Relaxed surfaces of GeBe4As4 (P-43m)

Miller indices refer to the conventional cell with roughly a = 5.3 Å. A slab's termination, or an adsorbate's site, needn't be the most stable one. Unless it was free, the lattice is the bulk crystal's, which may come from another functional.

A (111) slab (16 As, 16 Be and 4 Ge atoms), relaxed in r2SCAN with the first 18 atoms held:
36
Lattice="7.5927 0 0 3.7963 6.5755 0 0 0 24.749" pbc="T T F"
Be 7.593 4.384 10.05
As 7.593 2.273 10.796
As 5.765 5.439 10.796
As 9.42 5.439 10.796
As 3.796 2.192 10.911
Ge 0 0 11.6
Be 3.796 0 11.6
Be 1.898 3.288 11.6
Be 5.695 3.288 11.6
Be 3.796 2.192 13.149
As 3.796 0.082 13.895
As 1.969 3.247 13.895
As 5.624 3.247 13.895
As 0 0 14.011
Be 1.898 1.096 14.699
Be 5.695 1.096 14.699
Be 3.796 4.384 14.699
Ge 7.593 4.384 14.699
Be 0 0 6.802
As 1.727 0.997 7.792
As 5.866 0.997 7.792
As 7.593 4.384 7.824
As 3.796 4.582 7.792
Ge 3.796 2.192 8.29
Be 7.593 2.27 8.543
Be 5.762 5.441 8.543
Be 9.424 5.441 8.543
As 1.906 1.1 17.053
As 5.687 1.1 17.053
As 3.796 4.375 17.053
Be 7.593 2.215 17.194
As 7.593 4.384 17.177
Be 5.715 5.468 17.194
Be 9.471 5.468 17.194
Be 0 0 17.533
Ge 3.796 2.192 18.44

A (111) slab (32 As, 32 Be and 8 Ge atoms), relaxed in r2SCAN with the first 18 atoms held:
72
Lattice="7.5927 0 0 0 13.1509 0 0 0 26.2988" pbc="T T F"
Be 0 4.384 12.403
Be 3.796 10.959 12.403
As 1.828 3.329 13.149
As 5.765 3.329 13.149
As 0 6.494 13.149
As 1.969 9.904 13.149
As 5.624 9.904 13.149
As 3.796 13.069 13.149
As 0 0 13.265
As 3.796 6.575 13.265
Be 0 2.192 13.953
Ge 3.796 2.192 13.953
Be 1.898 5.48 13.953
Be 5.695 5.48 13.953
Ge 0 8.767 13.953
Be 3.796 8.767 13.953
Be 1.898 12.055 13.953
Be 5.695 12.055 13.953
As 7.543 1.961 6.726
As 0.221 8.697 6.785
As 1.656 12.39 6.828
As 3.869 2.035 6.922
As 2.08 5.377 6.872
Be 1.889 1.297 7.815
Ge 0.544 3.907 7.821
Be 0.35 10.782 7.773
Be 5.769 1.659 7.98
Be 3.377 3.926 7.954
Be 1.345 7.105 7.962
Ge 2.855 10.779 8.001
Be 6.388 8.097 8.197
Be 1.464 9.149 8.621
Be 3.832 1.001 8.838
As 7.523 10.804 9.943
As 1.978 1.219 10.129
As 5.697 1.174 10.146
As 3.816 4.221 10.099
As 7.532 4.425 10.147
As 1.83 7.646 10.142
As 5.764 7.739 10.165
As 3.913 11.101 10.188
Be 1.933 9.883 10.85
Be 3.825 0.09 10.939
Be 1.885 3.349 10.878
Be 5.7 3.312 10.876
Ge 3.834 6.492 10.853
Be 7.566 6.587 10.854
Be 5.705 9.852 10.868
Ge 0.078 13.042 10.865
As 5.736 5.567 16.136
As 7.528 2.148 16.247
As 3.766 8.846 16.172
As 5.652 11.963 16.312
As 1.891 12.073 16.286
Be 5.624 0.999 16.402
As 3.819 2.215 16.437
As 2.095 5.455 16.413
Be 1.95 7.678 16.434
Be 1.892 1.146 16.534
As 0.025 8.742 16.55
Be 7.586 10.924 16.519
Be 7.535 13.131 16.667
Be 5.58 7.759 16.753
Be 3.983 4.375 17.134
Be 3.847 6.709 17.231
Be 6.245 3.678 17.337
Ge 3.744 10.883 17.669
Ge 0.218 5.501 18.025
Be 6.854 7.402 18.406
As 4.827 7.222 19.184
As 6.942 3.722 19.425
As 4.723 4.744 19.374

A (221) slab (24 As, 24 Be and 6 Ge atoms), relaxed in r2SCAN with the first 21 atoms held:
54
Lattice="7.5927 0 0 3.7963 11.389 0 0 0 24.6377" pbc="T T F"
Be 3.796 0 10.529
Be 1.898 5.695 10.529
Be 5.695 5.695 10.529
As 1.969 1.218 10.96
As 5.624 1.218 10.96
Be 3.796 2.531 11.424
Ge 7.593 2.531 11.424
As 7.593 9.561 11.821
As 3.796 9.514 11.955
Be 3.796 5.062 12.319
Be 5.695 10.756 12.319
Be 9.491 10.756 12.319
As 5.624 6.28 12.75
As 9.561 6.28 12.75
Be 3.796 7.593 13.214
Ge 7.593 7.593 13.214
As 3.796 3.234 13.611
As 7.593 3.187 13.744
Be 1.898 4.429 14.108
Be 5.695 4.429 14.108
Be 3.796 10.124 14.108
Be 7.591 1.39 7.271
As 1.842 2.474 7.38
As 5.748 2.474 7.378
Ge 3.795 4.04 7.596
Be 7.591 3.468 8.124
As 7.593 10.791 8.376
Be 1.976 0.607 8.664
Be 5.617 0.607 8.664
As 3.796 10.98 8.77
As 5.823 7.456 8.982
As 9.361 7.456 8.983
Be 7.595 8.935 9.528
Ge 3.797 8.654 9.666
As 7.592 4.559 10.005
As 3.795 4.445 10.16
Be 7.593 6.993 10.386
As 1.839 0.016 14.493
As 5.753 0.016 14.493
Be 7.594 1.332 15.022
Ge 3.796 1.3 15.197
As 3.796 8.238 15.411
Be 5.693 9.385 15.407
Be 9.492 9.385 15.407
As 7.593 8.297 15.605
Be 7.592 6.195 16.211
As 1.921 5.078 16.31
As 5.671 5.078 16.31
Be 7.592 4.042 16.933
Be 1.929 2.952 17.088
Be 5.664 2.952 17.088
As 7.593 1.899 17.283
Ge 3.796 6.488 17.322
As 3.796 1.837 17.473

A (211) slab (20 As, 20 Be and 5 Ge atoms), relaxed in r2SCAN with the first 14 atoms held:
45
Lattice="7.5927 0 0 0 9.2991 0 0 0 24.8591" pbc="T T F"
Be 0 1.55 11.334
Ge 0 6.199 11.334
Be 3.796 6.199 11.334
As 0 8.611 11.334
As 3.796 8.495 11.415
Be 1.898 0 12.43
Be 5.695 0 12.43
As 1.828 2.296 12.389
As 5.765 2.296 12.389
Be 0 3.1 13.525
Ge 3.796 3.1 13.525
As 3.796 5.511 13.525
Be 3.796 7.749 13.525
As 0 5.396 13.607
As 0 5.547 6.677
Ge 0 3.133 6.858
As 3.796 4.45 7.383
As 2.046 8.119 7.798
As 5.547 8.119 7.798
Be 1.868 5.676 8.009
Be 5.725 5.676 8.009
Be 0 7.201 8.159
Be 3.796 6.457 8.695
Ge 3.796 0.048 9.066
As 0 2.141 9.134
Be 0 9.177 9.137
As 3.796 2.68 9.247
As 1.979 5.331 10.232
As 5.614 5.331 10.232
Be 1.84 3.059 10.267
Be 5.752 3.059 10.267
Be 1.887 6.198 14.612
Be 5.705 6.198 14.612
As 1.934 8.543 14.556
As 5.659 8.543 14.556
Be 3.796 0.22 15.249
As 0 2.311 15.76
As 3.796 2.344 15.855
Ge 0 9.009 16.055
Be 1.904 3.403 16.253
Be 5.689 3.403 16.253
Be 0 4.409 16.782
As 1.915 5.537 16.835
As 5.678 5.537 16.835
Be 0 6.592 16.871

A (110) slab (12 As, 12 Be and 3 Ge atoms), relaxed in r2SCAN with the first 9 atoms held:
27
Lattice="5.3688 0 0 0 7.5927 0 0 0 23.4615" pbc="T T F"
As 1.392 3.796 10.746
Be 2.684 1.898 10.817
Be 2.684 5.695 10.817
As 1.392 0 10.888
Be 0 0 12.715
Be 2.684 0 12.715
As 3.977 1.828 12.715
Ge 0 3.796 12.715
As 3.977 5.765 12.715
As 1.478 0 6.792
As 1.449 3.796 6.952
Be 2.358 1.869 7.504
Be 2.358 5.723 7.504
Be 3.448 3.796 7.835
Ge 0.114 0 8.704
Be 0.147 3.796 8.906
As 4.048 1.962 9.008
As 4.048 5.63 9.008
Be 2.613 1.864 14.529
Be 2.613 5.729 14.529
As 1.301 0 14.592
As 1.442 3.796 14.669
Be 5.05 3.796 15.878
As 3.878 1.938 16.469
As 3.878 5.655 16.469
Ge 0.099 0 16.84
Be 3.423 3.796 17.303
